Relaxed surfaces of V8B18Li6NaF2Mg (P3m1)

Miller indices refer to the conventional cell with roughly a = 3.0 Å, c = 45.7 Å. A slab's termination, or an adsorbate's site, needn't be the most stable one. Unless it was free, the lattice is the bulk crystal's, which may come from another functional.

A (01-15) slab (90 B, 10 F, 30 Li, 5 Mg, 5 Na and 40 V atoms), relaxed in r2SCAN with the first 66 atoms held:
180
Lattice="2.9827 0 0 -1.4914 47.7801 0 0 0 27.1161" pbc="T T F"
B 0 34.558 11.309
B 0 40.839 11.334
B 1.491 43.976 11.347
B 0 2.463 11.376
B 1.491 5.6 11.39
B 1.491 11.877 11.416
V 1.491 36.277 11.72
V 0 7.279 11.813
V 0 45.661 11.769
Na 0 19.591 11.934
Li 1.491 22.704 11.954
B 0 37.935 12.149
B 1.491 2.696 12.205
B 1.491 8.969 12.233
B 0 12.111 12.245
Li 0 25.125 12.169
B 1.491 41.071 12.163
B 1.491 47.342 12.191
Li 1.491 27.543 12.384
Mg 0 30.35 12.49
V 0 4.377 12.628
Li 1.491 33.282 12.561
V 0 42.76 12.583
Li 1.491 13.847 12.652
B 1.491 6.065 13.048
B 0 35.026 12.966
B 1.491 38.167 12.978
B 1.491 44.441 13.005
B 0 47.575 13.02
B 0 9.202 13.062
F 1.491 24.258 13.306
V 0 1.476 13.442
V 0 39.858 13.398
V 1.491 10.861 13.49
Li 1.491 17.026 13.548
F 0 26.664 13.525
B 1.491 35.256 13.796
B 1.491 41.537 13.821
B 0 44.674 13.834
B 1.491 3.161 13.863
B 0 6.298 13.877
B 0 12.576 13.903
V 0 36.975 14.207
V 1.491 7.977 14.3
V 1.491 46.359 14.256
Na 1.491 20.289 14.421
Li 0 23.402 14.441
B 1.491 38.633 14.636
B 0 41.77 14.65
B 1.491 0.26 14.678
B 0 3.394 14.692
B 0 9.667 14.72
B 1.491 12.809 14.732
Li 1.491 25.823 14.656
Li 0 28.241 14.871
Mg 1.491 31.049 14.977
Li 0 33.98 15.048
V 1.491 5.075 15.115
Li 0 14.546 15.139
V 1.491 43.458 15.07
B 0 0.493 15.507
B 0 6.763 15.535
B 1.491 9.9 15.549
B 1.491 35.724 15.453
B 0 38.865 15.465
B 0 45.139 15.492
Mg 0 28.946 7.326
Li 1.491 12.131 7.641
Li 1.491 32.009 7.6
Li 1.491 26.116 7.79
V 0 41.476 7.823
V 0 3.079 7.866
B 1.491 43.006 8.033
B 1.491 4.608 8.073
B 1.491 36.886 8.089
B 0 46.278 8.113
B 0 7.848 8.167
B 0 33.682 8.181
Li 1.491 15.243 8.311
V 0 38.366 8.546
V 1.491 9.346 8.626
V 1.491 47.755 8.576
B 0 5.025 8.724
F 1.491 22.804 8.709
B 1.491 33.975 8.659
B 1.491 40.142 8.736
B 0 43.423 8.682
B 1.491 1.746 8.777
Na 1.491 18.48 8.779
F 0 25.469 8.769
B 0 11.016 8.947
Li 0 21.915 8.901
V 0 35.634 9.24
V 1.491 6.607 9.341
V 1.491 45.002 9.299
B 0 40.368 9.642
B 0 1.979 9.687
B 1.491 11.336 9.741
Li 1.491 24.273 9.745
B 1.491 37.259 9.719
B 0 8.238 9.804
B 0 46.645 9.752
Mg 1.491 29.674 9.888
Li 0 26.843 10.039
Li 0 13.047 10.104
Li 0 32.573 10.145
V 1.491 42.046 10.117
V 1.491 3.658 10.165
B 0 5.363 10.523
B 1.491 34.367 10.453
B 0 37.493 10.524
B 0 43.754 10.478
B 1.491 8.504 10.61
B 1.491 46.899 10.562
Li 0 16.278 10.88
V 1.491 39.182 10.919
V 1.491 0.788 10.958
V 0 10.157 11.031
F 0 23.615 11.049
F 1.491 26.109 11.135
F 0 24.868 15.724
V 1.491 2.179 15.923
F 1.491 27.293 15.925
V 1.491 40.564 15.873
V 0 11.548 15.965
Li 0 17.796 16.17
B 0 35.954 16.327
B 0 42.242 16.335
B 1.491 45.384 16.341
B 0 3.85 16.385
B 1.491 6.996 16.385
B 1.491 13.251 16.422
V 1.491 37.678 16.638
V 0 8.648 16.734
V 0 47.051 16.692
Li 1.491 24.012 16.78
Li 0 26.398 16.985
B 0 0.934 17.127
B 0 39.335 17.081
B 1.491 4.089 17.247
B 1.491 10.325 17.167
B 1.491 42.487 17.197
B 0 13.482 17.283
Li 1.491 28.902 17.441
Na 0 21.041 17.512
Mg 0 31.773 17.532
V 0 44.189 17.529
V 0 5.79 17.571
Li 1.491 15.279 17.579
Li 1.491 34.768 17.618
B 1.491 1.159 17.929
B 1.491 39.574 17.882
B 0 10.533 17.967
B 0 36.481 18.017
B 1.491 7.384 18.149
F 1.491 25.414 18.082
B 1.491 45.785 18.113
F 0 27.785 18.321
V 0 2.792 18.439
V 0 41.211 18.381
V 1.491 12.12 18.474
B 1.491 36.889 18.726
B 0 7.729 18.849
B 0 46.139 18.812
Li 1.491 18.276 18.926
B 1.491 4.495 19.027
B 0 13.965 19.02
B 1.491 42.899 18.977
V 0 0.02 19.09
V 1.491 9.385 19.126
V 0 38.46 19.066
Li 0 24.348 19.197
Li 1.491 27.002 19.234
B 0 4.717 19.501
B 1.491 14.106 19.461
B 1.491 39.99 19.508
B 0 43.119 19.457
B 1.491 1.541 19.559
B 0 10.916 19.595
Na 1.491 21.553 20.617

A (10-11) slab (72 B, 8 F, 24 Li, 4 Mg, 4 Na and 32 V atoms), relaxed in r2SCAN with the first 64 atoms held:
144
Lattice="2.9827 0 0 1.4914 46.0738 0 0 0 27.2366" pbc="T T F"
B 1.491 5.71 11.399
B 1.491 36.684 11.413
B 1.491 8.722 11.568
Li 2.983 24.317 11.581
B 1.491 39.696 11.582
B 1.491 11.738 11.737
B 1.491 42.708 11.751
B 1.491 45.716 11.92
Li 2.983 32.052 12.016
B 2.983 2.651 12.089
Na 1.491 19.013 12.146
V 2.983 35.158 12.19
B 2.983 5.662 12.258
B 2.983 8.674 12.428
F 1.491 23.129 12.377
V 2.983 38.148 12.358
V 2.983 41.157 12.527
B 2.983 11.69 12.597
Li 1.491 26.535 12.568
V 2.983 44.166 12.696
Li 2.983 16.063 12.843
V 1.491 1.096 12.864
V 1.491 4.105 13.033
B 1.491 33.571 12.963
B 1.491 36.588 13.133
V 1.491 7.114 13.202
Li 2.983 21.951 13.173
B 1.491 39.599 13.302
V 1.491 10.104 13.37
F 2.983 25.334 13.363
Li 1.491 13.202 13.544
B 1.491 42.611 13.471
Mg 2.983 29.157 13.578
B 1.491 45.62 13.64
B 2.983 2.554 13.809
B 2.983 33.521 13.823
B 2.983 5.566 13.978
B 2.983 36.539 13.992
B 2.983 8.577 14.147
Li 1.491 24.172 14.16
B 2.983 39.551 14.161
B 2.983 11.593 14.316
B 2.983 42.563 14.331
B 2.983 45.571 14.499
Li 1.491 31.907 14.595
B 1.491 2.506 14.668
Na 2.983 18.868 14.725
B 1.491 5.517 14.838
V 1.491 35.013 14.769
V 1.491 38.003 14.937
B 1.491 8.529 15.007
F 2.983 22.984 14.956
Li 2.983 26.39 15.147
V 1.491 41.013 15.106
B 1.491 11.545 15.176
V 1.491 44.021 15.275
V 2.983 0.951 15.444
Li 1.491 15.919 15.422
B 2.983 33.427 15.542
V 2.983 3.96 15.612
B 2.983 36.443 15.712
V 2.983 6.969 15.781
Li 1.491 21.806 15.752
B 2.983 39.455 15.881
Li 1.491 26.676 7.703
B 1.491 33.933 8.067
Mg 2.983 29.343 8.199
B 1.491 36.916 8.212
F 2.983 25.605 8.427
B 2.983 33.815 8.576
B 2.983 37 8.759
B 2.983 5.784 9.044
Na 2.983 19.105 8.97
B 2.983 8.831 9.205
Li 1.491 24.439 9.219
Li 1.491 32.131 9.408
B 2.983 11.875 9.458
B 1.491 5.661 9.575
V 1.491 35.345 9.662
B 1.491 8.81 9.769
V 1.491 38.247 9.914
B 1.491 11.903 9.95
F 2.983 23.307 9.964
Li 2.983 26.673 10.087
Li 1.491 16.215 10.193
V 1.491 41.296 10.157
V 1.491 44.299 10.315
B 2.983 33.689 10.357
V 2.983 1.223 10.493
V 2.983 4.301 10.597
Li 1.491 22.144 10.55
B 2.983 36.776 10.555
B 2.983 39.773 10.638
V 2.983 7.252 10.675
B 2.983 42.767 10.799
V 2.983 10.22 10.867
F 1.491 25.522 10.871
Mg 1.491 29.281 10.883
B 2.983 45.766 10.966
B 1.491 2.687 11.142
Li 2.983 13.411 11.061
B 1.491 33.659 11.229
F 1.491 25.223 15.761
V 2.983 9.961 15.926
Li 2.983 13.031 16.14
B 2.983 42.456 16.07
B 2.983 45.483 16.24
Mg 1.491 29.196 16.29
B 1.491 2.407 16.397
B 1.491 33.458 16.412
Li 2.983 24.137 16.522
B 1.491 5.419 16.605
B 1.491 8.423 16.739
B 1.491 36.375 16.655
B 1.491 39.385 16.755
B 1.491 11.433 16.909
B 1.491 42.405 16.94
V 2.983 34.831 17.126
B 1.491 45.434 17.11
B 2.983 2.38 17.272
Li 2.983 31.885 17.253
F 1.491 22.951 17.376
V 2.983 37.919 17.375
B 2.983 5.38 17.534
V 2.983 40.852 17.644
B 2.983 8.375 17.676
B 2.983 11.299 17.761
V 2.983 43.876 17.811
V 1.491 0.818 17.985
Na 1.491 18.817 17.964
V 1.491 3.764 18.065
Li 2.983 15.638 18.051
Li 2.983 21.981 18.149
V 1.491 6.853 18.161
V 1.491 9.852 18.32
B 1.491 39.124 18.561
B 1.491 42.286 18.73
Li 1.491 12.74 18.761
B 1.491 45.343 18.905
B 2.983 2.42 19.099
B 2.983 39.185 19.097
B 2.983 42.243 19.285
B 2.983 45.325 19.462
B 1.491 2.294 19.624

A (10-11) slab (72 B, 8 F, 24 Li, 4 Mg, 4 Na and 32 V atoms), relaxed in r2SCAN with the first 62 atoms held:
144
Lattice="2.9827 0 0 1.4914 46.0738 0 0 0 27.0676" pbc="T T F"
B 1.491 5.71 11.399
B 1.491 36.684 11.413
B 1.491 8.722 11.568
Li 2.983 24.317 11.581
B 1.491 39.696 11.582
B 1.491 11.738 11.737
B 1.491 42.708 11.751
B 1.491 45.716 11.92
Li 2.983 32.052 12.016
B 2.983 2.651 12.089
Na 1.491 19.013 12.146
V 2.983 35.158 12.19
B 2.983 5.662 12.258
B 2.983 8.674 12.428
F 1.491 23.129 12.377
V 2.983 38.148 12.358
V 2.983 41.157 12.527
B 2.983 11.69 12.597
Li 1.491 26.535 12.568
V 2.983 44.166 12.696
Li 2.983 16.063 12.843
V 1.491 1.096 12.864
V 1.491 4.105 13.033
B 1.491 33.571 12.963
B 1.491 36.588 13.133
V 1.491 7.114 13.202
Li 2.983 21.951 13.173
B 1.491 39.599 13.302
V 1.491 10.104 13.37
F 2.983 25.334 13.363
Li 1.491 13.202 13.544
B 1.491 42.611 13.471
Mg 2.983 29.157 13.578
B 1.491 45.62 13.64
B 2.983 2.554 13.809
B 2.983 33.521 13.823
B 2.983 5.566 13.978
B 2.983 36.539 13.992
B 2.983 8.577 14.147
Li 1.491 24.172 14.16
B 2.983 39.551 14.161
B 2.983 11.593 14.316
B 2.983 42.563 14.331
B 2.983 45.571 14.499
Li 1.491 31.907 14.595
B 1.491 2.506 14.668
Na 2.983 18.868 14.725
B 1.491 5.517 14.838
V 1.491 35.013 14.769
V 1.491 38.003 14.937
B 1.491 8.529 15.007
F 2.983 22.984 14.956
Li 2.983 26.39 15.147
V 1.491 41.013 15.106
B 1.491 11.545 15.176
V 1.491 44.021 15.275
V 2.983 0.951 15.444
Li 1.491 15.919 15.422
B 2.983 33.427 15.542
V 2.983 3.96 15.612
B 2.983 36.443 15.712
Li 1.491 21.806 15.752
Li 1.491 26.676 7.703
B 1.491 33.932 8.067
Mg 2.983 29.343 8.199
B 1.491 36.915 8.213
F 2.983 25.605 8.427
B 2.983 33.815 8.578
B 2.983 36.999 8.759
B 2.983 2.76 8.869
B 2.983 5.818 9.035
Na 2.983 19.105 8.969
B 2.983 8.861 9.207
Li 1.491 24.439 9.219
B 1.491 2.638 9.393
Li 1.491 32.131 9.408
B 2.983 11.884 9.462
B 1.491 5.789 9.597
V 1.491 35.344 9.661
B 1.491 8.83 9.765
V 1.491 38.244 9.916
B 1.491 11.915 9.952
F 2.983 23.307 9.964
Li 2.983 26.672 10.088
Li 1.491 16.214 10.192
V 1.491 41.294 10.158
V 1.491 44.289 10.324
V 2.983 1.286 10.43
B 2.983 33.688 10.357
V 2.983 4.242 10.503
Li 1.491 22.144 10.552
B 2.983 36.775 10.555
B 2.983 39.773 10.634
V 2.983 7.253 10.688
B 2.983 42.761 10.803
V 2.983 10.221 10.875
F 1.491 25.522 10.871
Mg 1.491 29.281 10.883
B 2.983 45.75 10.967
Li 2.983 13.415 11.068
B 1.491 2.679 11.213
B 1.491 33.659 11.229
V 2.983 6.975 15.775
F 1.491 25.224 15.761
V 2.983 9.959 15.929
B 2.983 39.462 15.888
Li 2.983 13.027 16.143
B 2.983 42.466 16.077
B 2.983 45.472 16.229
Mg 1.491 29.197 16.29
B 1.491 2.412 16.433
B 1.491 33.458 16.412
Li 2.983 24.137 16.522
B 1.491 5.421 16.581
B 1.491 8.418 16.743
B 1.491 36.377 16.654
B 1.491 39.392 16.758
B 1.491 11.428 16.911
B 1.491 42.416 16.946
V 2.983 34.832 17.126
B 1.491 45.44 17.101
Li 2.983 31.886 17.253
B 2.983 2.376 17.361
F 1.491 22.951 17.376
V 2.983 37.92 17.378
B 2.983 5.366 17.52
B 2.983 8.366 17.684
V 2.983 40.858 17.654
B 2.983 11.294 17.762
V 2.983 43.884 17.825
V 1.491 0.758 17.897
V 1.491 3.841 18.006
Na 1.491 18.814 17.963
Li 2.983 15.635 18.054
Li 2.983 21.979 18.148
V 1.491 6.838 18.163
V 1.491 9.846 18.323
B 1.491 39.139 18.56
B 1.491 42.31 18.733
Li 1.491 12.732 18.765
B 1.491 45.474 18.922
B 2.983 39.196 19.097
B 2.983 42.279 19.293
B 2.983 45.355 19.449

A (10-13) slab (72 B, 8 F, 24 Li, 4 Mg, 4 Na and 32 V atoms), relaxed in r2SCAN with the first 51 atoms held:
144
Lattice="2.9827 0 0 1.4914 46.6495 0 0 0 25.0539" pbc="T T F"
B 1.491 2.284 10.905
F 1.491 23.034 10.908
B 1.491 33.632 10.947
Li 1.491 13.039 10.97
V 1.491 44.336 11.003
B 2.983 8.376 11.058
B 2.983 39.731 11.101
B 1.491 5.258 11.406
B 1.491 36.613 11.449
V 2.983 0.654 11.503
Li 1.491 26.399 11.474
Li 2.983 31.943 11.535
B 2.983 11.355 11.56
Li 2.983 21.776 11.569
B 2.983 42.705 11.602
B 1.491 8.233 11.907
B 1.491 39.588 11.95
V 2.983 3.625 12.004
F 2.983 25.117 12.132
V 2.983 35.01 12.052
B 2.983 45.676 12.102
B 1.491 11.212 12.409
V 2.983 6.597 12.504
V 2.983 37.963 12.549
B 1.491 42.562 12.451
B 1.491 1.998 12.603
B 1.491 33.348 12.645
Na 2.983 18.54 12.77
Li 1.491 23.874 12.796
Mg 2.983 28.893 12.768
V 2.983 9.551 13.002
B 1.491 45.533 12.952
B 1.491 4.972 13.104
Li 1.491 15.531 13.136
B 1.491 36.327 13.147
V 2.983 40.935 13.05
B 2.983 1.855 13.452
Li 2.983 12.609 13.517
F 2.983 22.605 13.455
B 2.983 33.203 13.494
B 1.491 7.947 13.605
B 1.491 39.301 13.648
V 2.983 43.907 13.551
B 2.983 4.829 13.953
Li 2.983 25.969 14.022
B 2.983 36.184 13.996
V 1.491 0.224 14.051
B 1.491 10.926 14.107
Li 1.491 21.347 14.116
Li 1.491 31.513 14.082
B 1.491 42.276 14.149
Na 2.983 19.478 6.614
Mg 2.983 29.213 7.416
V 2.983 7.365 7.63
B 1.491 2.796 7.696
Li 1.491 16.366 7.698
B 1.491 34.178 7.845
B 1.491 46.291 7.949
B 1.491 5.861 8.018
Li 1.491 24.651 8.012
V 2.983 10.379 8.131
B 2.983 2.628 8.194
V 2.983 41.719 8.174
Li 2.983 13.355 8.306
B 2.983 34.013 8.319
B 1.491 37.133 8.251
B 1.491 8.787 8.407
F 2.983 23.567 8.534
B 1.491 40.216 8.56
V 2.983 44.862 8.562
B 2.983 5.593 8.77
B 2.983 37.065 8.801
Li 1.491 22.254 8.945
B 1.491 43.134 8.939
V 1.491 1.039 8.97
B 1.491 11.67 8.988
Li 1.491 32.254 8.965
Li 2.983 26.878 9.14
B 2.983 39.944 9.312
B 2.983 8.649 9.351
V 1.491 4.055 9.506
V 1.491 35.457 9.595
B 1.491 46.094 9.608
Na 1.491 19.014 9.7
F 1.491 25.58 9.716
B 2.983 11.644 9.844
B 2.983 43.015 9.872
B 2.983 2.418 10.01
V 1.491 7.023 9.99
B 2.983 33.73 10.073
V 1.491 38.41 10.061
Mg 1.491 29.359 10.15
Li 2.983 15.887 10.366
Li 2.983 24.275 10.382
B 2.983 45.957 10.431
B 2.983 5.396 10.544
V 1.491 9.975 10.486
V 1.491 41.386 10.521
B 2.983 36.791 10.59
F 1.491 24.807 14.447
V 1.491 3.175 14.533
B 2.983 7.772 14.466
B 2.983 39.164 14.51
V 1.491 34.591 14.57
B 1.491 45.253 14.623
V 1.491 6.152 14.993
B 2.983 10.827 14.976
B 2.983 42.142 15.044
V 1.491 37.537 15.063
B 2.983 1.546 15.182
B 2.983 32.928 15.205
Li 2.983 23.648 15.291
B 2.983 45.116 15.446
V 1.491 9.11 15.457
Mg 1.491 28.566 15.474
V 1.491 40.506 15.548
B 2.983 4.618 15.743
Li 2.983 15.212 15.658
B 2.983 35.915 15.703
F 1.491 22.218 15.812
Li 1.491 12.258 15.994
Na 1.491 18.248 16.03
B 1.491 1.427 16.115
B 1.491 32.888 16.064
V 1.491 43.521 16.084
B 2.983 7.501 16.258
B 2.983 38.965 16.284
B 1.491 4.345 16.494
V 1.491 46.348 16.492
Li 2.983 21.413 16.588
B 1.491 35.773 16.643
B 2.983 10.56 16.739
Li 2.983 31.21 16.711
B 1.491 7.433 16.806
F 2.983 24.602 16.839
Li 1.491 25.52 16.8
V 2.983 2.842 16.88
V 2.983 34.182 16.926
B 2.983 41.932 16.86
B 1.491 38.698 17.035
B 2.983 44.919 17.105
B 1.491 10.399 17.21
V 2.983 37.193 17.423
B 1.491 41.765 17.358

A (10-15) slab (90 B, 10 F, 30 Li, 5 Mg, 5 Na and 40 V atoms), relaxed in r2SCAN with the first 65 atoms held:
180
Lattice="2.9827 0 0 1.4914 47.7801 0 0 0 27.1333" pbc="T T F"
V 2.983 5.882 11.574
V 2.983 44.265 11.619
F 1.491 22.396 11.739
Mg 1.491 28.721 11.726
V 1.491 34.88 11.667
B 2.983 1.067 12.011
B 1.491 4.203 11.997
B 1.491 10.481 11.971
B 1.491 42.579 12.04
B 2.983 33.164 12.079
B 2.983 39.442 12.053
Li 2.983 21.074 12.262
V 2.983 8.766 12.384
V 2.983 47.161 12.432
V 1.491 37.763 12.476
Li 1.491 25.681 12.661
B 2.983 3.97 12.826
B 1.491 7.107 12.812
B 1.491 32.929 12.908
B 2.983 36.073 12.896
B 2.983 42.346 12.869
B 1.491 45.48 12.854
Na 2.983 17.729 13.112
V 1.491 2.282 13.247
Li 2.983 11.753 13.222
Li 1.491 14.698 13.155
F 2.983 24.336 13.178
Li 2.983 31.187 13.313
V 1.491 40.665 13.291
B 2.983 6.874 13.642
B 1.491 10.015 13.629
B 2.983 0.601 13.669
Li 1.491 23.03 13.706
B 1.491 35.84 13.725
B 2.983 38.977 13.711
B 2.983 45.247 13.683
V 1.491 5.184 14.061
V 1.491 43.566 14.106
F 2.983 21.698 14.226
Mg 2.983 28.023 14.213
V 2.983 34.182 14.154
B 1.491 0.368 14.498
B 2.983 3.505 14.484
B 2.983 9.783 14.458
B 1.491 38.744 14.54
B 2.983 41.881 14.527
B 1.491 32.466 14.566
Li 1.491 20.376 14.749
V 1.491 8.068 14.871
V 1.491 46.463 14.919
V 2.983 37.065 14.963
Li 2.983 24.983 15.148
B 1.491 3.272 15.313
B 2.983 6.409 15.299
B 2.983 44.782 15.341
B 2.983 32.231 15.395
B 1.491 35.374 15.383
B 1.491 41.648 15.356
Li 2.983 14 15.642
Na 1.491 17.031 15.599
V 2.983 1.584 15.733
Li 1.491 11.054 15.709
F 1.491 23.638 15.665
Li 1.491 30.488 15.8
V 2.983 39.967 15.778
Na 2.983 19.318 7.056
V 2.983 10.027 7.647
V 1.491 0.668 7.662
B 1.491 8.482 7.841
Li 1.491 16.098 7.845
V 1.491 38.886 7.751
B 2.983 5.249 7.921
B 2.983 37.416 7.905
B 1.491 46.918 7.869
Li 1.491 26.93 8.025
B 1.491 36.607 7.954
B 2.983 43.621 7.956
Li 2.983 12.998 8.118
Li 2.983 33.082 8.094
B 1.491 34.884 8.089
V 1.491 3.771 8.38
V 1.491 42.143 8.421
B 2.983 8.078 8.488
F 2.983 25.716 8.472
B 2.983 46.496 8.515
B 2.983 2.003 8.571
B 1.491 11.259 8.604
B 2.983 40.339 8.603
Li 1.491 24.404 8.99
V 1.491 6.517 9.108
Mg 2.983 29.465 9.109
V 1.491 44.909 9.132
V 2.983 35.613 9.3
F 2.983 23.123 9.445
B 1.491 1.772 9.483
B 2.983 11.142 9.456
B 1.491 33.96 9.541
B 1.491 40.121 9.501
B 2.983 4.883 9.559
B 2.983 43.263 9.595
Li 1.491 21.861 9.66
V 1.491 9.43 9.947
V 2.983 0.096 9.956
V 2.983 38.482 10.041
Na 1.491 18.522 10.097
B 2.983 7.766 10.285
Li 2.983 26.376 10.323
B 2.983 46.165 10.312
B 1.491 4.635 10.369
B 2.983 33.656 10.389
B 1.491 36.825 10.433
B 1.491 43.014 10.408
Li 2.983 15.349 10.456
Li 1.491 12.415 10.682
Li 1.491 31.923 10.739
V 2.983 2.964 10.759
F 1.491 25.079 10.83
V 2.983 41.339 10.8
B 1.491 7.553 11.138
B 2.983 10.712 11.131
B 1.491 1.289 11.168
B 1.491 39.671 11.206
B 1.491 45.942 11.168
Li 2.983 23.682 11.299
B 2.983 36.579 11.251
B 1.491 6.143 16.135
B 2.983 9.312 16.129
Li 2.983 22.404 16.118
B 2.983 35.147 16.22
B 1.491 38.294 16.228
B 1.491 44.542 16.193
B 2.983 47.688 16.191
V 2.983 4.493 16.496
V 2.983 42.877 16.54
F 1.491 20.994 16.602
V 1.491 33.517 16.591
Mg 1.491 27.366 16.84
B 1.491 2.826 16.931
B 1.491 9.094 16.989
B 2.983 31.792 17.048
B 1.491 41.209 16.977
Li 2.983 19.745 17.134
B 2.983 38.068 17.09
B 1.491 47.449 17.052
V 2.983 7.308 17.288
V 1.491 36.376 17.404
V 2.983 45.741 17.383
B 2.983 2.603 17.735
Li 1.491 24.309 17.738
B 2.983 40.984 17.779
B 1.491 5.762 17.923
B 1.491 31.565 17.889
F 2.983 23.004 17.954
B 2.983 34.797 17.969
B 1.491 44.142 17.965
Li 2.983 10.401 18.15
Li 1.491 13.349 18.108
V 1.491 0.97 18.246
V 1.491 39.351 18.287
Li 1.491 21.785 18.419
B 2.983 5.415 18.612
Li 2.983 29.994 18.608
B 1.491 8.631 18.719
B 1.491 34.483 18.688
B 2.983 43.784 18.661
Na 2.983 16.338 18.751
B 1.491 47.039 18.828
V 1.491 3.742 18.891
B 2.983 37.649 18.866
V 1.491 42.126 18.94
F 2.983 20.458 18.976
V 2.983 32.851 19.002
B 2.983 8.426 19.173
B 1.491 37.413 19.341
B 2.983 46.825 19.308
B 2.983 2.225 19.365
Mg 2.983 26.664 19.391
B 2.983 40.601 19.409
Li 1.491 19.348 19.528
B 1.491 31.591 19.577

A (10-14) slab (90 B, 10 F, 30 Li, 5 Mg, 5 Na and 40 V atoms), relaxed in r2SCAN with the first 64 atoms held:
180
Lattice="2.9827 0 0 0 47.1474 0 0 0 27.314" pbc="T T F"
Li 0 31.605 11.516
B 0 39.405 11.503
B 1.491 4.59 11.625
F 0 24.757 11.743
B 1.491 36.273 11.682
V 1.491 44.009 11.655
B 0 1.458 11.804
V 0 9.167 11.771
Na 0 18.156 12.025
Li 1.491 15.132 12.228
V 0 34.64 12.198
B 0 42.348 12.164
B 1.491 7.533 12.286
Li 1.491 23.48 12.338
B 1.491 39.217 12.343
V 1.491 46.945 12.314
B 0 4.401 12.465
Li 0 12.193 12.451
Mg 0 28.493 12.582
B 1.491 32.948 12.7
B 0 45.288 12.824
B 1.491 10.48 12.948
F 0 22.178 12.928
V 0 37.562 12.854
V 1.491 2.737 12.974
B 1.491 42.16 13.004
B 0 7.344 13.126
B 1.491 35.896 13.362
B 0 1.081 13.485
Li 1.491 20.885 13.521
B 0 32.758 13.54
V 0 40.503 13.514
V 1.491 5.678 13.635
Li 0 25.506 13.676
B 1.491 45.1 13.664
B 0 10.292 13.789
Li 1.491 31.039 14.036
B 1.491 38.839 14.023
B 0 4.024 14.146
B 0 35.707 14.202
V 0 43.443 14.175
B 1.491 0.892 14.325
V 1.491 8.601 14.291
F 1.491 24.191 14.263
Na 1.491 17.589 14.545
Li 0 14.565 14.749
V 1.491 34.074 14.718
B 1.491 41.782 14.684
B 0 6.966 14.807
V 0 46.379 14.834
Li 0 22.914 14.859
B 0 38.65 14.863
B 1.491 3.835 14.986
Li 1.491 11.627 14.971
Mg 1.491 27.927 15.102
B 0 32.382 15.22
B 1.491 44.722 15.345
F 1.491 21.612 15.449
V 1.491 36.996 15.374
V 0 2.171 15.495
B 0 9.914 15.469
B 0 41.594 15.524
B 1.491 6.778 15.647
B 0 35.33 15.883
Li 0 13.091 7.437
Mg 0 29.364 7.366
B 0 5.44 7.496
B 1.491 34.039 7.935
B 0 46.358 7.949
V 0 38.607 8.028
V 1.491 3.96 8.058
B 1.491 11.532 8.06
Li 1.491 22.139 8.119
B 1.491 43.183 8.051
B 0 8.39 8.158
F 0 23.017 8.213
B 1.491 37.073 8.335
B 0 2.315 8.438
B 0 33.861 8.39
B 1.491 46.179 8.442
B 0 11.22 8.548
V 1.491 6.808 8.618
V 0 41.731 8.591
Li 0 26.392 8.734
Na 1.491 18.641 8.769
B 1.491 39.977 8.871
Li 1.491 32.06 8.983
B 0 36.764 9.059
V 0 44.527 9.127
B 1.491 1.983 9.151
B 0 5.185 9.152
V 1.491 9.622 9.234
F 1.491 25.368 9.4
Li 0 15.612 9.588
B 1.491 42.901 9.7
V 0 0.406 9.807
B 0 8.04 9.793
Li 0 23.948 9.768
V 1.491 35.243 9.769
B 0 39.809 9.793
B 1.491 4.96 9.978
Li 1.491 12.731 9.978
Mg 1.491 29.041 9.975
B 0 33.487 10.135
B 1.491 45.863 10.238
B 0 10.982 10.376
V 1.491 38.146 10.358
V 0 3.317 10.498
B 0 42.713 10.514
B 1.491 7.875 10.629
F 1.491 22.662 10.603
B 0 36.492 10.839
B 1.491 1.661 10.939
Li 0 21.551 10.944
B 1.491 33.309 11.004
V 1.491 41.056 11.002
V 0 6.236 11.15
B 0 45.665 11.109
B 1.491 10.836 11.237
Li 1.491 25.974 11.174
B 1.491 0.517 16.034
Li 0 20.343 15.952
V 1.491 39.935 16.027
V 0 5.102 16.119
B 1.491 32.179 16.065
Li 1.491 24.996 16.156
B 0 44.543 16.197
B 1.491 9.714 16.364
B 1.491 3.466 16.641
Li 0 30.476 16.607
B 0 38.288 16.57
F 0 23.679 16.681
B 1.491 35.157 16.732
V 1.491 42.896 16.69
V 0 7.999 16.766
B 0 0.338 16.905
Li 1.491 22.41 17.225
V 0 33.528 17.19
B 0 41.235 17.174
B 1.491 6.359 17.295
Li 1.491 13.837 17.288
V 1.491 45.797 17.345
B 1.491 38.096 17.44
B 0 3.275 17.478
Li 0 10.924 17.616
Na 0 16.822 17.6
F 0 21.093 17.772
Mg 0 27.358 17.792
B 1.491 31.837 17.753
V 0 36.437 17.844
B 0 44.146 17.905
V 1.491 1.665 18.038
B 1.491 41.049 17.987
B 0 6.12 18.123
B 1.491 9.251 18.079
Li 1.491 19.783 18.308
B 1.491 34.873 18.495
V 1.491 4.49 18.642
Li 0 24.389 18.617
B 0 31.749 18.611
V 0 39.428 18.555
B 0 0.093 18.714
B 0 8.868 18.808
B 1.491 43.967 18.826
B 0 2.915 19.114
F 1.491 23.1 19.057
Li 1.491 30.034 19.124
V 0 42.217 19.101
V 1.491 7.318 19.237
B 0 34.576 19.231
B 1.491 37.789 19.24
B 1.491 46.851 19.385
V 1.491 33.035 19.515
Li 0 21.926 19.579
B 1.491 40.762 19.634
B 0 37.593 19.728
V 0 45.342 19.669
B 0 5.815 19.782
Li 0 14.688 19.929
Na 1.491 17.983 20.817
